Relaxed point defects in CsAlTe2 (C2/c)

Each is one defect in a periodic cell, named by the atoms that it adds and removes. Nearby atoms may have rearranged, and its site needn't be the most stable one. Unless it was free, the lattice is the bulk crystal's, which may come from another functional.

Be in place of one Al atom (Al11BeCs12Te24, charge +1), relaxed in r2SCAN+rVV10:
48
Lattice="0 13.251 0 1.2191 6.6255 -11.9317 -12.154 6.6255 0.1141" pbc="T T T"
Te -0.31 19.008 -11.909
Te -1.545 14.789 -11.412
Te -5.543 21.333 -11.192
Te -9.394 14.83 -10.976
Cs 0.582 11.434 -10.489
Al -3.441 13.211 -10.459
Cs -7.424 11.382 -10.356
Cs -3.788 17.907 -10.412
Al -7.515 19.825 -10.296
Te -1.17 7.695 -10.024
Be -10.941 13.285 -9.988
Te -5.417 14.626 -9.501
Te -9.469 21.331 -9.426
Te -2.785 11.682 -8.417
Te -10.669 11.754 -8.163
Te -6.942 18.397 -8.17
Al -0.656 6.385 -7.63
Cs -0.697 15.038 -7.51
Cs -4.777 8.392 -7.44
Al -4.758 13.159 -7.441
Al -8.903 19.906 -7.282
Cs -8.72 15.066 -7.195
Te -2.689 18.281 -6.721
Te -6.671 11.656 -6.459
Te -10.86 18.396 -6.395
Te -0.321 8.18 -5.757
Te -4.174 14.7 -5.402
Te -8.351 8.05 -5.121
Al -2.132 6.603 -4.666
Cs -2.074 11.466 -4.399
Al -6.074 13.177 -4.41
Cs -6.168 18.068 -4.419
Cs -10.152 11.506 -4.343
Al -10.366 19.844 -4.257
Te -4.063 8.113 -3.711
Te -0.084 14.856 -3.481
Te -7.992 14.735 -3.448
Te -1.461 5.227 -2.522
Te -5.418 11.772 -2.288
Te -10.089 18.37 -2.069
Cs -3.613 15.248 -1.711
Al -3.402 6.724 -1.589
Cs -7.419 8.408 -1.416
Al -7.371 13.269 -1.365
Cs -11.481 14.888 -1.383
Al -11.598 20.301 -1.124
Te -5.329 5.196 -0.65
Te -9.298 11.733 -0.473

Be in place of one Al atom (Al11BeCs12Te24, charge +3), loosely relaxed in r2SCAN+rVV10:
48
Lattice="0 13.251 0 1.2191 6.6255 -11.9317 -12.154 6.6255 0.1141" pbc="T T T"
Te -1.527 14.781 -11.421
Te -5.641 21.282 -11.281
Be -0.117 6.697 -10.78
Te -9.917 14.323 -10.746
Al -3.519 13.31 -10.489
Cs 0.505 11.443 -10.436
Cs -3.645 18.019 -10.371
Cs -7.229 11.298 -10.299
Al -7.583 19.825 -10.273
Te -1.687 8.223 -9.821
Te -5.526 14.728 -9.582
Te -9.505 21.365 -9.331
Te -10.78 12.378 -8.893
Te -2.899 11.833 -8.414
Te -6.859 18.489 -8.135
Al -0.669 7.079 -7.74
Cs -4.807 8.464 -7.465
Al -4.865 13.3 -7.472
Cs -0.751 14.905 -7.375
Cs -8.598 15.234 -7.152
Al -8.845 19.946 -7.222
Te -2.153 18.392 -6.797
Te -6.77 11.749 -6.515
Te -10.788 18.447 -6.265
Te 0.004 8.262 -5.509
Te -4.259 14.765 -5.388
Te -8.263 8.119 -5.093
Al -1.897 6.637 -4.635
Cs -2.167 11.468 -4.541
Cs -10.209 11.443 -4.395
Al -6.14 13.189 -4.413
Cs -6.147 18.03 -4.386
Al -10.136 19.799 -4.11
Te -3.965 8.038 -3.798
Te -8.11 14.637 -3.447
Te 0.117 14.667 -3.149
Te -1.354 5.231 -2.486
Te -5.489 11.727 -2.325
Te -9.482 18.279 -2.046
Al -3.337 6.714 -1.623
Cs -3.55 15.151 -1.646
Cs -7.388 8.457 -1.411
Al -7.488 13.146 -1.388
Cs -11.457 15.032 -1.295
Al -11.536 19.575 -1.138
Te -5.266 5.211 -0.662
Te -1.605 11.743 -0.652
Te -9.428 11.659 -0.382

Be in place of one Al atom (Al11BeCs12Te24, charge +2, atomic moments summing to 0.6 μB), relaxed in r2SCAN+rVV10:
48
Lattice="0 13.251 0 1.2191 6.6255 -11.9317 -12.154 6.6255 0.1141" pbc="T T T"
Te -1.54 14.786 -11.405
Te -5.66 21.307 -11.285
Be -0.107 6.702 -10.773
Te -9.883 14.334 -10.734
Al -3.518 13.296 -10.478
Cs 0.531 11.451 -10.411
Cs -3.68 18.042 -10.381
Cs -7.235 11.306 -10.292
Al -7.579 19.839 -10.278
Te -1.674 8.221 -9.808
Te -5.518 14.734 -9.577
Te -9.503 21.387 -9.339
Te -10.759 12.37 -8.89
Te -2.911 11.818 -8.4
Te -6.884 18.486 -8.135
Al -0.679 7.055 -7.732
Cs -4.813 8.444 -7.46
Al -4.869 13.301 -7.471
Cs -0.736 14.895 -7.401
Al -8.852 19.969 -7.225
Cs -8.59 15.236 -7.138
Te -2.168 18.364 -6.792
Te -6.77 11.749 -6.516
Te -10.768 18.435 -6.284
Te -0.029 8.246 -5.501
Te -4.263 14.777 -5.396
Te -8.261 8.137 -5.088
Al -1.906 6.605 -4.622
Cs -2.173 11.485 -4.562
Cs -10.2 11.474 -4.423
Al -6.144 13.191 -4.412
Cs -6.144 18.036 -4.393
Al -10.135 19.805 -4.138
Te -3.959 8.028 -3.777
Te -8.098 14.654 -3.446
Te 0.114 14.684 -3.181
Te -1.368 5.201 -2.467
Te -5.501 11.715 -2.334
Te -9.493 18.297 -2.057
Cs -3.572 15.145 -1.656
Al -3.341 6.695 -1.601
Cs -7.366 8.427 -1.407
Al -7.482 13.156 -1.384
Cs -11.45 15.001 -1.311
Al -11.529 19.614 -1.152
Te -1.587 11.761 -0.662
Te -5.265 5.185 -0.642
Te -9.409 11.641 -0.376

Be in place of one Al atom (Al31BeCs32Te64, charge -1), relaxed in r2SCAN+rVV10:
128
Lattice="-5.2704 13.251 11.9697 -5.2704 -13.251 11.9697 8.2998 0 17.8025" pbc="T T T"
Be -0.656 -0.027 1.496
Te -0.053 -1.467 3.494
Cs -1.955 -4.789 4.486
Te -1.37 1.49 6.563
Cs 0.714 -1.781 7.304
Al -3.286 -0.037 7.469
Te -1.178 -5.138 8.335
Te -2.673 -1.487 9.586
Al -0.564 -6.585 10.438
Al 3.491 0.045 10.396
Cs -0.553 1.783 10.41
Cs -4.605 -4.824 10.475
Al -4.612 0.037 10.473
Te -2.506 -8.105 11.332
Te 1.538 -1.479 11.267
Te -2.504 5.135 11.326
Te 0.061 -5.135 12.538
Te 4.115 1.482 12.506
Te -4.069 -11.789 12.615
Te -3.99 1.493 12.573
Al -1.881 -6.664 13.431
Cs -1.886 -1.792 13.424
Al 2.166 -0.047 13.38
Cs 2.171 4.825 13.403
Al -1.882 6.581 13.427
Al -5.93 -0.036 13.465
Te -3.828 -5.145 14.323
Te 0.217 1.475 14.267
Te -3.822 8.099 14.323
Te -1.261 -8.117 15.527
Te 2.788 -1.488 15.485
Te -1.245 5.135 15.528
Te -5.299 -1.484 15.559
Cs -3.303 -11.502 16.358
Al -3.198 -6.587 16.422
Cs 0.858 -4.821 16.396
Al 0.849 0.04 16.375
Cs 5.018 1.749 16.413
Cs -3.2 1.791 16.427
Al -3.193 6.657 16.42
Cs -7.238 -4.819 16.458
Al -7.248 0.039 16.46
Te 2.98 5.133 17.24
Te -5.13 -8.119 17.325
Te -1.097 -1.483 17.273
Te -5.138 5.137 17.315
Te -2.575 -5.127 18.517
Te -6.621 1.489 18.549
Te 1.478 1.488 18.468
Te -2.567 8.106 18.521
Cs 3.736 -1.761 19.33
Al 3.595 6.593 19.334
Cs -0.462 -8.429 19.361
Al -4.508 -6.664 19.416
Cs -4.544 -1.784 19.422
Al -0.462 -0.034 19.371
Cs -0.458 4.819 19.383
Al -4.51 6.58 19.416
Al -8.571 -0.034 19.465
Te 5.781 1.454 20.149
Te 1.663 -5.13 20.228
Te 1.643 8.113 20.222
Te -2.406 -11.773 20.254
Te -6.456 -5.144 20.303
Te -2.413 1.483 20.271
Te 4.225 5.154 21.435
Te -3.877 -8.1 21.524
Te -7.945 -1.487 21.538
Te 0.171 -1.479 21.469
Te -3.901 5.125 21.515
Te 0.177 11.777 21.495
Al 6.351 0.022 22.214
Al 2.273 -6.582 22.326
Cs 2.386 1.798 22.282
Al 2.279 6.671 22.326
Al -5.834 -6.585 22.408
Cs -1.773 -4.817 22.368
Al -1.776 0.038 22.368
Cs -1.772 8.433 22.372
Al -9.906 0.027 22.523
Cs -5.959 1.788 22.464
Te 0.323 -8.105 23.215
Te 4.398 -1.5 23.202
Te 0.352 5.125 23.221
Te -3.721 -1.485 23.266
Te 2.894 -5.137 24.428
Te 2.885 8.126 24.426
Te -5.223 -5.126 24.501
Te -1.144 1.483 24.465
Al 0.953 -6.663 25.319
Cs 0.982 -1.791 25.312
Cs -3.1 4.816 25.349
Cs 4.994 4.839 25.285
Al 0.96 6.58 25.319
Cs -7.29 -1.766 25.402
Al -3.091 -0.039 25.362
Cs 0.995 11.464 25.458
Te -0.987 -5.133 26.213
Te 3.058 1.481 26.184
Te -0.993 8.095 26.208
Te -5.031 1.485 26.26
Te 1.577 -8.112 27.416
Te 1.589 5.142 27.424
Te -2.454 -1.479 27.466
Al -0.359 -6.583 28.312
Cs -4.41 -4.821 28.337
Cs -0.349 1.791 28.311
Al -0.365 6.654 28.312
Cs 3.678 8.468 28.277
Al -4.404 0.041 28.357
Te -6.345 -1.486 29.243
Te 1.747 -1.494 29.176
Te -2.309 5.128 29.208
Te 1.783 11.771 29.275
Te 0.262 -5.129 30.407
Te 0.261 8.102 30.403
Te -3.78 1.483 30.461
Cs 2.366 -8.483 31.267
Cs -1.681 -1.792 31.312
Al -5.725 -0.046 31.349
Cs 2.364 4.816 31.268
Al -1.676 6.582 31.305
Te 0.426 1.487 32.158
Te -1.052 5.145 33.412
Cs -2.999 1.781 34.323
Te -0.88 -1.494 35.156
Cs -0.267 4.834 37.25
Te -2.194 1.485 38.171

Be in place of one Al atom (Al31BeCs32Te64, atomic moments summing to 0.6 μB), relaxed in r2SCAN+rVV10:
128
Lattice="-5.2704 13.251 11.9697 -5.2704 -13.251 11.9697 8.2998 0 17.8025" pbc="T T T"
Be -0.662 -0.417 1.502
Te -0.008 -1.6 3.544
Al -1.816 0.018 4.434
Te -1.316 1.501 6.556
Cs 0.762 -1.807 7.398
Cs -3.277 4.841 7.474
Te -1.188 -5.153 8.341
Te -2.687 -1.478 9.514
Al -0.569 -6.603 10.44
Al 3.491 0.039 10.401
Cs -0.549 1.787 10.414
Cs -4.603 -4.819 10.475
Cs -4.586 8.432 10.462
Te -2.515 -8.131 11.345
Te 1.541 -1.486 11.279
Te -2.487 5.122 11.324
Te 0.05 -5.141 12.53
Te 4.107 1.487 12.501
Te -3.995 1.486 12.557
Te -4.348 -11.819 12.729
Al -1.885 -6.663 13.434
Cs -1.885 -1.782 13.405
Al 2.162 -0.042 13.383
Cs 2.171 4.839 13.386
Al -1.88 6.574 13.426
Al -5.929 -0.039 13.471
Te -3.806 -5.11 14.33
Te 0.229 1.492 14.287
Te -3.83 8.086 14.313
Te -1.266 -8.11 15.533
Te 2.784 -1.497 15.478
Te -1.247 5.132 15.529
Te -5.307 -1.48 15.576
Cs 4.932 1.77 16.348
Cs -3.218 -11.482 16.429
Al -3.194 -6.569 16.427
Cs 0.848 -4.827 16.383
Al 0.862 0.041 16.382
Cs -3.206 1.795 16.419
Al -3.197 6.655 16.418
Al -7.246 0.042 16.493
Te 2.978 5.14 17.231
Te -5.137 -8.095 17.316
Te -1.085 -1.475 17.282
Te -5.139 5.13 17.318
Te -2.576 -5.111 18.52
Te 1.521 1.471 18.493
Te -2.569 8.101 18.521
Te -6.64 1.512 18.583
Cs 3.655 -1.81 19.303
Al 3.59 6.592 19.328
Cs -0.464 -8.412 19.376
Al -4.514 -6.641 19.412
Cs -4.542 -1.777 19.421
Al -0.441 -0.043 19.383
Cs -0.45 4.825 19.367
Al -4.512 6.578 19.414
Al -8.576 -0.001 19.517
Te 6.054 1.431 20.046
Te 1.652 -5.135 20.225
Te 1.651 8.109 20.234
Te -2.394 -11.765 20.269
Te -6.456 -5.118 20.313
Te -2.383 1.49 20.268
Te 4.227 5.13 21.417
Te -3.889 -8.099 21.502
Te 0.174 -1.484 21.486
Te -3.886 5.136 21.521
Te 0.172 11.767 21.49
Te -7.953 -1.37 21.673
Al 2.27 -6.578 22.327
Cs 6.302 -4.824 22.304
Cs 2.26 1.829 22.324
Al 2.277 6.649 22.324
Al -5.833 -6.58 22.407
Cs -1.779 -4.822 22.367
Al -1.778 0.034 22.37
Cs -5.806 1.822 22.411
Cs -1.777 8.426 22.37
Te 4.4 -1.378 23.071
Te 0.334 -8.105 23.232
Te 0.33 5.132 23.218
Te -3.726 -1.49 23.254
Te 2.891 -5.113 24.419
Te 2.894 8.105 24.418
Te -5.219 -5.132 24.506
Te -1.178 1.491 24.471
Al 5.015 0.001 25.225
Al 0.954 -6.643 25.322
Cs 0.974 -1.778 25.319
Al 0.955 6.578 25.32
Cs -7.214 -1.806 25.435
Al -3.116 -0.045 25.356
Cs -3.108 4.824 25.37
Cs 0.952 11.443 25.372
Te -0.989 -5.116 26.21
Te -5.079 1.468 26.246
Te 3.073 1.507 26.156
Te -0.991 8.098 26.213
Te 1.58 -8.089 27.423
Te 1.587 5.137 27.419
Te -2.47 -1.474 27.46
Al -0.366 -6.566 28.307
Al 3.687 0.044 28.251
Cs -0.343 1.794 28.322
Al -0.361 6.655 28.316
Cs -4.398 -4.828 28.351
Al -4.418 0.04 28.358
Te 1.756 -1.486 29.169
Te -2.306 5.127 29.205
Te 1.724 11.644 29.23
Te -6.339 -1.5 29.262
Te 0.238 -5.102 30.403
Te 0.267 8.09 30.418
Te -3.788 1.495 30.45
Cs 2.363 -8.286 31.27
Cs -1.683 -1.781 31.339
Cs 2.361 4.814 31.269
Al -1.682 6.576 31.306
Al -5.72 -0.041 31.354
Te 0.428 1.477 32.185
Te -1.071 5.13 33.411
Cs 1.05 -4.821 34.26
Cs -3.001 1.783 34.327
Te -0.865 -1.489 35.229
Cs -0.295 4.836 37.258
Te -2.251 1.49 38.185
Al -1.742 0.017 40.312
